Relaxed point defects in AgAsLaBr5Ca2 (P-3m1)

Each is one defect in a periodic cell, named by the atoms that it adds and removes. Nearby atoms may have rearranged, and its site needn't be the most stable one. Unless it was free, the lattice is the bulk crystal's, which may come from another functional.

One Br vacancy (Ag8As8Br39Ca16La8, net moment 1 μB), relaxed in r2SCAN+rVV10:
79
Lattice="-8.6519 0 0 4.3259 -7.4927 0 0 0 37.9144" pbc="T T T"
Ag -2.163 -6.244 0.914
Ag 2.163 -6.245 0.918
Ag -4.325 -2.497 0.918
Ag -0.001 -2.497 0.918
As -4.327 -4.995 1.839
As 0.001 -4.995 1.839
As -6.489 -1.25 1.839
As -2.163 -1.249 1.875
La -4.308 -7.483 3.381
La -0.018 -7.483 3.381
La -2.163 -3.767 3.381
La 2.163 -3.746 3.364
Br 2.163 -6.245 5.227
Br -4.325 -2.497 5.227
Br -0.001 -2.497 5.227
Br -4.3 -5.01 8.224
Br -0.026 -5.01 8.224
Br -6.489 -1.219 8.224
Br -2.163 -1.249 8.259
Ca 2.163 -3.746 9.698
Ca -2.163 -3.748 9.76
Ca -8.651 0.001 9.76
Ca -4.327 0.001 9.76
Br 2.163 -6.221 11.246
Br -4.346 -2.509 11.246
Br 0.02 -2.509 11.246
Br -2.163 -6.244 11.27
Br -4.326 -4.995 14.364
Br 0 -4.995 14.364
Br -6.489 -1.249 14.364
Br -2.163 -1.249 14.36
Ca -2.163 -3.746 15.875
Ca 2.163 -3.746 15.875
Ca -4.326 0 15.875
Ca 0 0 15.875
Br -2.163 -6.244 17.383
Br 2.163 -6.245 17.383
Br -4.325 -2.497 17.383
Br -0.001 -2.497 17.383
Br -4.326 -4.995 20.495
Br 0 -4.995 20.495
Br -6.489 -1.249 20.495
Br -2.163 -1.249 20.495
Ca -2.163 -3.746 22.007
Ca 2.163 -3.746 22.007
Ca -4.326 0 22.007
Ca 0 0 22.007
Br -2.163 -6.244 23.515
Br 2.163 -6.244 23.515
Br -4.326 -2.498 23.515
Br 0 -2.498 23.515
Br -4.326 -4.995 26.624
Br 0 -4.995 26.624
Br -6.489 -1.249 26.624
Br -2.163 -1.249 26.623
Ca -2.163 -3.746 28.135
Ca 2.163 -3.746 28.137
Ca -4.326 0 28.135
Ca 0 0 28.135
Br -2.163 -6.244 29.643
Br 2.163 -6.244 29.643
Br -4.326 -2.497 29.643
Br 0 -2.497 29.643
Br -4.327 -4.995 32.712
Br 0.001 -4.995 32.712
Br -6.489 -1.25 32.712
Br -2.163 -1.249 32.712
La -2.163 -3.746 34.564
La 2.163 -3.746 34.566
La -4.325 0 34.564
La -0.001 0 34.564
As -2.163 -6.244 36.096
As 2.163 -6.247 36.099
As -4.324 -2.496 36.099
As -0.002 -2.496 36.099
Ag -4.326 -4.995 37.02
Ag 0 -4.995 37.02
Ag -6.489 -1.249 37.02
Ag -2.163 -1.249 37.045
